Relaxed surfaces of Sc2GeSe4 (Fd-3m)

Miller indices refer to the conventional cell with roughly a = 11.3 Å. A slab's termination, or an adsorbate's site, needn't be the most stable one. Unless it was free, the lattice is the bulk crystal's, which may come from another functional.

A (100) slab (8 Ge, 16 Sc and 32 Se atoms), relaxed in r2SCAN with the first 26 atoms held:
56
Lattice="7.9965 0 0 0 15.993 0 0 0 26.2088" pbc="T T F"
Se 3.998 0.163 11.576
Se 3.998 3.836 11.576
Se 3.998 8.159 11.576
Se 3.998 11.832 11.576
Sc 1.999 1.999 11.691
Sc 5.997 1.999 11.691
Sc 1.999 9.996 11.691
Sc 5.997 9.996 11.691
Se 0 0.163 11.806
Se 0 3.836 11.806
Se 0 8.159 11.806
Se 0 11.832 11.806
Ge 3.998 5.997 13.104
Ge 3.998 13.994 13.104
Se 1.837 1.999 14.403
Se 6.16 1.999 14.403
Se 1.837 9.996 14.403
Se 6.16 9.996 14.403
Sc 0 0 14.518
Sc 0 3.998 14.518
Sc 0 7.997 14.518
Sc 0 11.995 14.518
Se 1.837 5.997 14.633
Se 6.16 5.997 14.633
Se 1.837 13.994 14.633
Se 6.16 13.994 14.633
Se 2.826 13.936 8.244
Se 5.664 5.884 8.388
Se 2.131 5.832 8.522
Se 5.821 9.855 8.907
Se 6.352 14.233 8.926
Sc 4.16 0.111 9.001
Se 2.2 1.893 8.966
Se 5.929 2.057 8.981
Sc 3.979 3.832 8.996
Sc 3.904 7.708 9.026
Se 2.049 9.827 8.968
Ge 0.019 8.466 9.102
Sc 4.614 12.407 9.083
Ge 7.885 5.824 9.842
Ge 0.458 14.062 10.248
Ge 3.997 1.988 16.037
Ge 4.139 9.994 16.717
Ge 1.526 9.997 17.006
Sc 5.875 5.873 17.202
Sc 2.09 5.955 17.206
Se 0.164 7.971 17.248
Sc 2.094 14.033 17.206
Sc 5.888 14.109 17.201
Se 0.013 4.342 17.322
Se 0.174 12.02 17.27
Se 0.021 15.649 17.321
Se 3.988 4.159 17.568
Se 3.998 15.821 17.581
Se 4.086 7.69 17.957
Se 4.095 12.292 17.95

A (111) slab (8 Ge, 16 Sc and 32 Se atoms), relaxed in r2SCAN:
56
Lattice="7.9965 0 0 0 13.8504 0 0 0 27.9582" pbc="T T F"
Ge 1.999 10.24 8.081
Ge 5.997 3.665 8.189
Sc 1.999 1.326 8.307
Se 0.027 9.181 9.069
Se 3.971 9.181 9.069
Se 5.997 5.775 9.249
Se 5.997 12.799 9.188
Se 1.999 12.863 9.18
Se 1.999 5.732 9.302
Se 0.024 2.395 9.404
Se 3.974 2.395 9.404
Sc 5.997 10.399 10.404
Sc 0.064 6.991 10.624
Sc 3.934 6.991 10.624
Sc 4.13 13.744 10.807
Sc 7.864 13.744 10.807
Sc 1.999 3.73 10.992
Se 5.997 8.159 11.918
Se 1.999 1.148 12.182
Se 4.161 11.498 12.177
Se 7.833 11.498 12.177
Se 1.999 8.036 12.31
Se 5.997 0.891 12.381
Se 0.126 4.897 12.443
Se 3.872 4.897 12.443
Ge 5.997 3.513 13.208
Ge 1.999 10.423 13.271
Sc 5.997 12.481 13.89
Sc 1.999 5.986 14.069
Ge 1.999 1.103 14.75
Ge 5.997 8.044 14.688
Se 4.124 13.571 15.515
Se 7.871 13.571 15.515
Se 1.999 3.726 15.578
Se 5.997 10.431 15.649
Se 5.997 3.469 15.776
Se 0.163 6.969 15.782
Se 3.835 6.969 15.782
Se 1.999 10.308 16.04
Sc 5.997 0.887 16.966
Sc 0.132 4.723 17.152
Sc 3.866 4.723 17.152
Sc 4.062 11.477 17.334
Sc 7.932 11.477 17.334
Sc 1.999 8.068 17.554
Se 4.022 2.222 18.554
Se 7.972 2.222 18.554
Se 1.999 12.692 18.709
Se 5.997 12.736 18.656
Se 5.997 5.604 18.778
Se 1.999 5.668 18.77
Se 4.025 9.286 18.889
Se 7.969 9.286 18.889
Sc 5.997 3.291 19.652
Ge 1.999 0.952 19.77
Ge 5.997 8.227 19.877

A (100) slab (4 Ge, 8 Sc and 16 Se atoms), relaxed in r2SCAN with the first 14 atoms held:
28
Lattice="7.9965 0 0 0 7.9965 0 0 0 24.9101" pbc="T T F"
Se 1.999 2.162 10.277
Se 1.999 5.835 10.277
Sc 0 3.998 10.392
Sc 3.998 3.998 10.392
Se 5.997 2.162 10.507
Se 5.997 5.835 10.507
Ge 1.999 0 11.806
Se 4.161 3.998 13.104
Se 7.834 3.998 13.104
Sc 5.997 1.999 13.219
Sc 5.997 5.997 13.219
Se 4.161 0 13.334
Se 7.834 0 13.334
Ge 1.999 3.998 14.633
Se 0.23 0 7.404
Se 3.768 0 7.404
Sc 1.999 2.061 7.713
Se 0.16 3.998 7.719
Se 3.838 3.998 7.719
Sc 1.999 5.936 7.713
Ge 5.997 0 8.731
Sc 0.167 0 15.877
Sc 3.831 0 15.877
Se 5.997 1.884 16.02
Se 5.997 6.113 16.02
Se 1.999 1.807 16.281
Se 1.999 6.19 16.281
Ge 5.997 3.998 17.37

A (110) slab (12 Ge, 24 Sc and 48 Se atoms), relaxed in r2SCAN with the first 28 atoms held:
84
Lattice="11.3088 0 0 0 15.993 0 0 0 25.0581" pbc="T T F"
Se 5.769 1.999 11.448
Se 5.539 5.997 11.448
Se 5.769 9.996 11.448
Se 5.539 13.994 11.448
Sc 8.482 1.999 11.611
Sc 2.827 5.997 11.611
Sc 8.482 9.996 11.611
Sc 2.827 13.994 11.611
Se 11.194 1.999 11.773
Se 0.115 5.997 11.773
Se 11.194 9.996 11.773
Se 0.115 13.994 11.773
Sc 0 0 13.61
Se 8.596 0.163 13.61
Ge 4.241 1.999 13.61
Se 8.596 3.836 13.61
Sc 0 3.998 13.61
Se 2.712 4.161 13.61
Ge 7.068 5.997 13.61
Se 2.712 7.834 13.61
Sc 0 7.997 13.61
Se 8.596 8.159 13.61
Ge 4.241 9.996 13.61
Se 8.596 11.832 13.61
Sc 0 11.995 13.61
Se 2.712 12.157 13.61
Ge 7.068 13.994 13.61
Se 2.712 15.831 13.61
Se 10.976 1.999 7.506
Se 0.333 5.997 7.506
Se 10.976 9.996 7.506
Se 0.333 13.994 7.506
Se 5.838 1.999 7.713
Se 5.471 5.997 7.713
Se 5.838 9.996 7.713
Se 5.471 13.994 7.713
Sc 8.403 1.999 8.1
Sc 2.906 5.997 8.1
Sc 8.403 9.996 8.1
Sc 2.906 13.994 8.1
Ge 0 0 9.192
Ge 0 3.998 9.192
Ge 0 7.997 9.192
Ge 0 11.995 9.192
Sc 5.654 0 9.501
Sc 5.654 3.998 9.501
Sc 5.654 7.997 9.501
Sc 5.654 11.995 9.501
Se 8.437 0.042 9.724
Se 2.872 4.041 9.724
Se 8.437 3.956 9.724
Se 2.872 7.954 9.724
Se 8.437 8.039 9.724
Se 2.872 12.037 9.724
Se 8.437 11.952 9.724
Se 2.872 15.951 9.724
Se 0.055 1.999 15.573
Se 5.949 1.999 15.602
Sc 8.685 1.999 15.647
Sc 2.624 5.997 15.647
Se 5.36 5.997 15.602
Se 11.254 5.997 15.573
Se 0.055 9.996 15.573
Se 5.949 9.996 15.602
Sc 8.685 9.996 15.647
Sc 2.624 13.994 15.647
Se 5.36 13.994 15.602
Se 11.254 13.994 15.573
Sc 5.654 0 17.123
Sc 5.654 3.998 17.123
Sc 5.654 7.997 17.123
Sc 5.654 11.995 17.123
Se 8.224 0.019 17.579
Se 3.085 4.017 17.579
Se 8.224 3.98 17.579
Se 3.085 7.978 17.579
Se 8.224 8.015 17.579
Se 3.085 12.013 17.579
Se 8.224 11.976 17.579
Se 3.085 15.974 17.579
Ge 1.544 1.999 17.767
Ge 9.765 5.997 17.767
Ge 1.544 9.996 17.767
Ge 9.765 13.994 17.767

A (310) slab (12 Ge, 24 Sc and 48 Se atoms), relaxed in r2SCAN with the first 34 atoms held:
84
Lattice="11.3088 0 0 0 17.8807 0 0 0 27.1258" pbc="T T F"
Se 2.942 5.51 11.702
Se 2.712 14.45 11.702
Se 8.367 5.219 11.848
Sc 5.654 5.364 11.775
Se 8.596 14.159 11.848
Sc 0 14.305 11.775
Se 5.539 7.974 12.524
Se 0.115 16.914 12.524
Ge 1.414 3.576 12.669
Sc 2.827 8.046 12.669
Ge 4.241 12.517 12.669
Sc 2.827 16.987 12.669
Se 0.115 8.119 12.814
Se 5.539 17.059 12.814
Se 8.367 1.933 13.49
Se 8.596 10.874 13.49
Se 2.942 1.643 13.636
Sc 5.654 1.788 13.563
Se 2.712 10.583 13.636
Sc 0 10.728 13.563
Se 5.769 4.398 14.312
Se 11.194 13.338 14.312
Ge 9.895 0 14.457
Sc 8.482 4.47 14.457
Ge 7.068 8.94 14.457
Sc 8.482 13.411 14.457
Se 11.194 4.543 14.602
Se 5.769 13.483 14.602
Se 2.712 7.298 15.278
Se 2.942 16.238 15.278
Se 8.596 7.007 15.424
Sc 0 7.152 15.351
Se 8.367 15.947 15.424
Sc 5.654 16.093 15.351
Se 5.655 10.004 7.629
Se 2.885 12.651 8.339
Se 8.237 12.62 8.44
Sc 5.585 12.29 8.639
Ge 1.321 10.854 8.884
Se 5.454 15.161 9.027
Se 5.613 6.278 9.169
Sc 2.73 15.15 9.296
Se 0.061 15.375 9.259
Sc 3.189 6.578 9.445
Ge 8.187 14.908 9.377
Se 8.725 0.393 9.676
Sc 5.874 8.906 9.896
Se 2.874 17.74 10.04
Se 8.569 8.935 10.149
Se 2.908 8.991 10.086
Sc 11.206 0.047 10.168
Ge 5.499 17.526 10.21
Se 11.27 2.669 10.778
Ge 10.005 7.082 10.832
Sc 8.609 11.589 10.874
Sc 8.547 2.582 11.006
Se 5.839 2.722 11.038
Se 5.887 11.379 11.041
Se 0.052 11.705 10.978
Se 5.706 0.811 16.148
Se 0.232 1.137 16.084
Se 0.185 9.795 16.088
Sc 2.892 9.935 16.12
Sc 2.954 0.927 16.252
Ge 4.35 5.434 16.294
Se 5.615 9.848 16.347
Ge 11.154 12.871 16.916
Se 8.563 3.526 17.04
Se 2.915 3.582 16.977
Sc 5.552 12.47 16.958
Se 8.528 12.657 17.086
Sc 0.22 3.61 17.23
Se 3.07 12.123 17.45
Sc 8.843 5.939 17.681
Ge 2.533 15.489 17.749
Sc 8.384 15.247 17.83
Se 5.716 15.022 17.866
Se 11.267 6.239 17.956
Se 11.109 15.237 18.099
Ge 6.975 1.663 18.242
Sc 11.239 0.227 18.487
Se 2.582 17.778 18.686
Se 8.539 17.747 18.787
Se 0 2.513 19.497
